Relaxed point defects in TaTi2N3 (Immm)

Each is one defect in a periodic cell, named by the atoms that it adds and removes. Nearby atoms may have rearranged, and its site needn't be the most stable one. Unless it was free, the lattice is the bulk crystal's, which may come from another functional.

One interstitial H atom (HN27Ta9Ti18), relaxed in r2SCAN with the lattice free:
55
Lattice="4.5604 -4.5707 6.441 4.5604 -4.5707 -6.441 4.5604 4.5707 -6.441" pbc="T T T"
Ti 9.121 -3.039 -8.589
N 7.583 -1.531 -8.598
N 7.583 1.534 -8.598
N 6.079 -3.013 -6.466
N 9.121 -3.027 -6.458
Ti 7.62 -1.554 -6.451
Ti 10.623 -1.554 -6.451
N 6.079 3.016 -6.466
N 6.204 0.002 -6.394
N 4.561 -4.569 -4.315
N 7.61 -4.569 -4.296
N 10.633 -4.569 -4.296
Ti 3.056 -3.034 -4.31
Ti 6.066 -3.034 -4.31
Ti 9.121 -3.011 -4.326
N 7.594 -1.553 -4.315
N 10.649 -1.553 -4.315
N 4.561 -1.536 -4.319
Ta 6.087 0.002 -4.3
N 4.561 1.539 -4.319
Ti 3.056 3.037 -4.31
Ti 6.066 3.037 -4.31
N 9.121 -6.232 -2.245
N 6.1 -6.101 -2.157
Ta 4.561 -4.569 -2.182
N 6.1 -3.036 -2.157
N 9.121 -2.906 -2.245
Ti 7.585 -1.524 -2.175
N 3.05 0.002 -2.159
N 6.072 0.002 -2.159
Ti 7.585 1.527 -2.175
Ta 7.655 -4.569 -2.138
Ta 10.588 -4.569 -2.138
Ti 4.561 -1.528 -2.148
H 9.121 -4.569 -1.05
Ti 9.121 -6.097 -0.052
Ti 9.121 -3.04 -0.052
N 7.603 -7.583 -0.025
N 4.561 -4.569 -0.027
N 7.479 -4.569 0.047
Ti 3.059 -3.013 -0.01
Ti 6.063 -3.013 -0.01
N 7.603 -1.554 -0.025
N 4.561 -1.541 -0.017
Ta 3.046 0.002 -0.022
Ta 6.076 0.002 -0.022
Ta 4.561 -4.569 2.133
Ta 7.595 -4.569 2.141
N 3.034 -3.014 2.126
N 6.088 -3.014 2.126
Ti 4.561 -1.556 2.114
Ti 6.098 -6.094 4.266
N 4.561 -4.569 4.287
Ti 6.098 -3.043 4.266
Ta 4.561 -4.569 6.433
